Relaxed structures: Fm-3m SrF2(111) on P4/nmm Ba2OTe(001)

9 cells of SrF2(111) on 5 of Ba2OTe(001), with [1-21] along [110]; the film is strained by +0.8% and −3.0% in the plane and +1.1% along its normal. The learned potential PET-MAD placed the film on the substrate, for up to three pairs of terminations. DFT then relaxed up to 6 Å on each side of the interface, with the rest of the substrate held and the rest of the film rigid, and the same atoms of each slab alone.

The interface (40 Ba, 108 F, 20 O, 54 Sr and 20 Te atoms), relaxed in r2SCAN+rVV10:
242
Lattice="5.0417 5.0417 0 -15.1252 10.0835 0 0 0 51.2" pbc="T T F"
Ba 0.003 2.524 6.77
Ba -10.08 7.565 6.77
Ba -5.038 7.565 6.77
Ba 0.003 7.565 6.77
Ba -10.08 12.607 6.77
Te -7.561 5.045 7.091
Te -2.519 5.045 7.091
Te 2.523 5.045 7.091
Te -12.602 10.087 7.091
Te -7.561 10.087 7.091
O 0.005 2.526 9.15
O -10.079 7.567 9.15
O -5.037 7.567 9.15
O 0.005 7.567 9.15
O -10.079 12.609 9.15
Ba -2.528 2.521 10.051
Ba 2.514 2.521 10.051
Ba -5.048 5.042 10.056
Ba -0.006 5.042 10.056
Ba 5.036 5.042 10.056
Ba -7.57 7.563 10.051
Ba -2.528 7.563 10.051
Ba -10.089 10.083 10.056
Ba -5.048 10.083 10.056
Ba -7.57 12.605 10.051
O -7.563 5.042 10.932
O -2.521 5.042 10.932
O 2.521 5.042 10.932
O -12.604 10.084 10.932
O -7.563 10.084 10.932
Te 0 2.521 13.017
Te -10.084 7.563 13.017
Te -5.042 7.563 13.017
Te 0 7.563 13.017
Te -10.084 12.604 13.017
Ba -7.563 5.042 13.371
Ba -2.521 5.042 13.371
Ba 2.521 5.042 13.371
Ba -12.604 10.084 13.371
Ba -7.563 10.084 13.371
Ba 0 2.521 16.685
Ba -10.084 7.563 16.685
Ba -5.042 7.563 16.685
Ba 0 7.563 16.685
Ba -10.084 12.604 16.685
Te -7.563 5.042 17.039
Te -2.521 5.042 17.039
Te 2.521 5.042 17.039
Te -12.604 10.084 17.039
Te -7.563 10.084 17.039
O 0 2.521 19.124
O -10.084 7.563 19.124
O -5.042 7.563 19.124
O 0 7.563 19.124
O -10.084 12.604 19.124
Ba -2.521 2.525 20.012
Ba -5.053 5.041 20.025
Ba 0.002 5.044 20.013
Ba 5.038 5.041 20.026
Ba -7.559 7.56 20.011
Ba -2.524 7.56 20.027
Ba -10.093 10.081 20.012
Ba -5.038 10.087 20.013
Ba -12.606 12.596 20.026
Ba -7.569 12.606 20.013
O -2.526 5.048 20.905
O 2.526 5.038 20.905
O -12.613 10.08 20.949
O -7.561 10.087 20.868
O -2.524 10.079 20.949
Te -10.093 7.554 22.945
Te -0.027 2.53 22.975
Te 0.007 7.537 22.974
Te -5.078 7.566 22.993
Te -10.083 12.567 22.994
Ba -2.53 5.029 23.299
Ba 2.507 5.034 23.299
Ba -7.579 5.054 23.33
Ba -12.596 10.066 23.331
Ba -7.583 10.064 23.262
F -1.156 5.393 25.81
F 2.868 6.41 25.808
F -6.721 10.929 25.795
F -7.663 7.011 25.896
F -10.639 9.987 25.897
F 1.951 2.666 26.035
F -4.902 4.476 26.034
F -3.624 8.364 26.085
F -9.285 14.028 26.082
Sr -0.413 3.166 26.604
Sr 0.641 7.153 26.603
Sr -9.978 7.672 26.558
Sr -5.989 8.766 26.721
Sr -8.884 11.661 26.72
Sr 3.541 4.327 26.893
Sr -3.24 6.065 26.893
Sr -7.104 4.92 26.991
Sr -12.729 10.547 26.991
F -8.312 9.338 27.515
F -2.665 3.71 27.558
F 1.185 4.902 27.559
F -12.167 8.196 27.62
F -4.412 10.526 27.62
F 0.091 1.023 27.693
F -5.469 6.614 27.737
F -1.502 7.657 27.693
F -11.035 12.182 27.736
F -0.408 3.252 29.243
F 0.727 7.159 29.244
F -9.923 7.727 29.239
F 3.504 4.366 29.317
F -3.201 6.029 29.317
F -6.021 8.853 29.252
F -8.797 11.629 29.252
F -7.134 4.92 29.373
F -12.729 10.516 29.373
Sr -2.656 3.758 30.099
Sr 1.234 4.91 30.099
Sr -12.165 8.239 30.131
Sr -8.277 9.374 30.08
Sr -4.369 10.526 30.131
Sr 0.128 1.016 30.173
Sr -5.454 6.613 30.196
Sr -1.509 7.694 30.173
Sr -11.036 12.196 30.196
F -2.111 1.534 30.995
F 1.811 2.655 30.995
F -4.912 4.335 30.995
F -0.99 5.455 30.995
F -7.713 7.136 30.995
F -3.791 8.257 30.995
F -10.514 9.937 30.995
F -6.592 11.057 30.995
F -9.393 13.858 30.995
F 0.154 1.001 32.653
F -2.647 3.802 32.653
F 1.275 4.923 32.653
F -5.448 6.603 32.653
F -1.526 7.723 32.653
F -12.17 8.284 32.653
F -8.249 9.404 32.653
F -4.327 10.524 32.653
F -11.05 12.205 32.653
Sr -2.098 1.548 33.51
Sr 1.823 2.669 33.51
Sr -4.899 4.349 33.51
Sr -0.978 5.47 33.51
Sr -7.7 7.15 33.51
Sr -3.779 8.271 33.51
Sr -10.501 9.951 33.51
Sr -6.58 11.072 33.51
Sr -9.381 13.873 33.51
F -0.43 3.215 34.366
F 3.491 4.335 34.366
F -7.152 4.895 34.366
F -3.231 6.016 34.366
F 0.69 7.136 34.366
F -9.954 7.696 34.366
F -6.032 8.817 34.366
F -12.755 10.497 34.366
F -8.833 11.618 34.366
F -2.086 1.561 36.024
F 1.835 2.682 36.024
F -4.887 4.362 36.024
F -0.966 5.483 36.024
F -7.688 7.163 36.024
F -3.767 8.284 36.024
F -10.489 9.964 36.024
F -6.568 11.085 36.024
F -9.369 13.886 36.024
Sr -0.418 3.229 36.881
Sr 3.503 4.349 36.881
Sr -7.14 4.91 36.881
Sr -3.219 6.03 36.881
Sr 0.702 7.15 36.881
Sr -9.941 7.711 36.881
Sr -6.02 8.831 36.881
Sr -12.742 10.512 36.881
Sr -8.821 11.632 36.881
F 0.13 0.974 37.737
F -2.671 3.775 37.737
F 1.25 4.895 37.737
F -5.472 6.576 37.737
F -1.551 7.696 37.737
F -12.194 8.257 37.737
F -8.273 9.377 37.737
F -4.352 10.497 37.737
F -11.074 12.178 37.737
F -0.406 3.242 39.395
F 3.515 4.362 39.395
F -7.128 4.923 39.395
F -3.207 6.043 39.395
F 0.715 7.163 39.395
F -9.929 7.723 39.395
F -6.008 8.844 39.395
F -12.73 10.524 39.395
F -8.809 11.645 39.395
Sr 0.14 0.988 40.254
Sr -2.661 3.789 40.254
Sr 1.26 4.909 40.254
Sr -5.462 6.59 40.254
Sr -1.541 7.71 40.254
Sr -12.184 8.27 40.254
Sr -8.263 9.391 40.254
Sr -4.342 10.511 40.254
Sr -11.064 12.192 40.254
F -2.111 1.534 41.116
F 1.811 2.654 41.116
F -4.912 4.335 41.116
F -0.99 5.455 41.116
F -7.713 7.136 41.116
F -3.791 8.256 41.116
F -10.514 9.937 41.116
F -6.592 11.057 41.116
F -9.393 13.858 41.116
F 0.163 1.005 42.742
F -2.638 3.806 42.742
F 1.284 4.926 42.742
F -5.439 6.607 42.742
F -1.517 7.727 42.742
F -12.161 8.287 42.742
F -8.24 9.408 42.742
F -4.318 10.528 42.742
F -11.041 12.209 42.742
Sr -2.091 1.553 43.606
Sr 1.831 2.673 43.606
Sr -4.891 4.354 43.606
Sr -0.97 5.474 43.606
Sr -7.692 7.155 43.606
Sr -3.771 8.275 43.606
Sr -10.493 9.956 43.606
Sr -6.572 11.076 43.606
Sr -9.373 13.877 43.606
F -0.413 3.228 44.452
F 3.509 4.349 44.452
F -7.135 4.909 44.452
F -3.214 6.029 44.452
F 0.708 7.149 44.452
F -9.936 7.71 44.452
F -6.015 8.83 44.452
F -12.737 10.511 44.452
F -8.816 11.631 44.452

The strained slab of Fm-3m SrF2(111) alone (108 F and 54 Sr atoms), relaxed in r2SCAN+rVV10:
162
Lattice="5.0417 5.0417 0 -15.1252 10.0835 0 0 0 32" pbc="T T F"
F -2.096 1.545 6.743
F 1.825 2.668 6.742
F -4.898 4.347 6.743
F -0.976 5.468 6.743
F -7.699 7.149 6.743
F -3.777 8.269 6.743
F -10.5 9.95 6.743
F -6.578 11.07 6.742
F -9.379 13.871 6.743
Sr -0.423 3.221 7.589
Sr 3.498 4.342 7.588
Sr -7.146 4.902 7.59
Sr -3.224 6.022 7.589
Sr 0.696 7.142 7.591
Sr -9.946 7.703 7.59
Sr -6.025 8.823 7.589
Sr -12.748 10.505 7.59
Sr -8.826 11.624 7.59
F 0.128 0.968 8.454
F -2.674 3.768 8.453
F 1.247 4.889 8.453
F -5.475 6.569 8.453
F -1.555 7.69 8.453
F -12.198 8.251 8.453
F -8.275 9.371 8.454
F -4.356 10.489 8.453
F -11.077 12.172 8.453
F -0.404 3.242 10.079
F 3.518 4.363 10.079
F -7.125 4.923 10.079
F -3.204 6.043 10.078
F 0.717 7.164 10.077
F -9.926 7.724 10.079
F -6.004 8.841 10.081
F -12.727 10.525 10.079
F -8.806 11.646 10.079
Sr 0.143 0.988 10.942
Sr -2.658 3.789 10.942
Sr 1.263 4.909 10.942
Sr -5.459 6.591 10.941
Sr -1.537 7.71 10.943
Sr -12.181 8.27 10.943
Sr -8.26 9.39 10.943
Sr -4.338 10.51 10.943
Sr -11.061 12.192 10.943
F -2.109 1.536 11.801
F 1.812 2.656 11.801
F -4.91 4.337 11.801
F -0.989 5.457 11.801
F -7.711 7.138 11.801
F -3.79 8.258 11.801
F -10.512 9.938 11.801
F -6.591 11.059 11.801
F -9.392 13.86 11.801
F 0.156 1.003 13.458
F -2.645 3.804 13.458
F 1.276 4.924 13.458
F -5.446 6.604 13.458
F -1.525 7.725 13.458
F -12.168 8.285 13.458
F -8.247 9.405 13.458
F -4.326 10.526 13.458
F -11.048 12.206 13.458
Sr -2.097 1.55 14.316
Sr 1.825 2.67 14.316
Sr -4.898 4.351 14.316
Sr -0.976 5.471 14.316
Sr -7.699 7.152 14.316
Sr -3.777 8.272 14.316
Sr -10.5 9.953 14.316
Sr -6.578 11.073 14.316
Sr -9.379 13.874 14.316
F -0.429 3.216 15.172
F 3.493 4.337 15.172
F -7.151 4.897 15.172
F -3.23 6.017 15.172
F 0.692 7.138 15.172
F -9.952 7.698 15.172
F -6.03 8.818 15.172
F -12.753 10.499 15.172
F -8.831 11.619 15.172
F -2.085 1.563 16.829
F 1.837 2.683 16.829
F -4.886 4.364 16.829
F -0.964 5.484 16.829
F -7.687 7.165 16.829
F -3.765 8.285 16.829
F -10.488 9.966 16.829
F -6.566 11.086 16.829
F -9.367 13.887 16.829
Sr -0.416 3.231 17.687
Sr 3.505 4.351 17.687
Sr -7.138 4.911 17.687
Sr -3.217 6.031 17.687
Sr 0.704 7.152 17.687
Sr -9.939 7.712 17.687
Sr -6.018 8.832 17.687
Sr -12.74 10.513 17.687
Sr -8.819 11.633 17.687
F 0.132 0.975 18.543
F -2.669 3.776 18.543
F 1.252 4.897 18.543
F -5.47 6.577 18.543
F -1.549 7.698 18.543
F -12.193 8.258 18.543
F -8.271 9.378 18.543
F -4.35 10.499 18.543
F -11.072 12.179 18.543
F -0.404 3.243 20.201
F 3.517 4.364 20.201
F -7.127 4.924 20.201
F -3.205 6.044 20.201
F 0.716 7.165 20.201
F -9.927 7.725 20.201
F -6.006 8.845 20.201
F -12.728 10.526 20.201
F -8.807 11.646 20.201
Sr 0.142 0.989 21.059
Sr -2.659 3.79 21.059
Sr 1.262 4.91 21.059
Sr -5.46 6.591 21.059
Sr -1.539 7.711 21.059
Sr -12.183 8.272 21.059
Sr -8.261 9.392 21.059
Sr -4.34 10.512 21.059
Sr -11.062 12.193 21.059
F -2.109 1.535 21.922
F 1.812 2.656 21.922
F -4.91 4.336 21.922
F -0.989 5.457 21.922
F -7.711 7.137 21.922
F -3.79 8.258 21.922
F -10.512 9.938 21.922
F -6.591 11.059 21.922
F -9.392 13.86 21.922
F 0.165 1.006 23.548
F -2.636 3.807 23.548
F 1.285 4.928 23.548
F -5.437 6.608 23.548
F -1.516 7.729 23.548
F -12.159 8.289 23.548
F -8.238 9.409 23.548
F -4.317 10.53 23.548
F -11.039 12.21 23.548
Sr -2.089 1.554 24.412
Sr 1.833 2.675 24.412
Sr -4.89 4.355 24.412
Sr -0.968 5.476 24.412
Sr -7.691 7.156 24.412
Sr -3.769 8.277 24.412
Sr -10.492 9.957 24.412
Sr -6.57 11.078 24.412
Sr -9.371 13.879 24.412
F -0.411 3.23 25.258
F 3.51 4.35 25.258
F -7.133 4.91 25.258
F -3.212 6.03 25.258
F 0.709 7.151 25.258
F -9.934 7.711 25.258
F -6.013 8.832 25.258
F -12.735 10.512 25.258
F -8.814 11.633 25.258
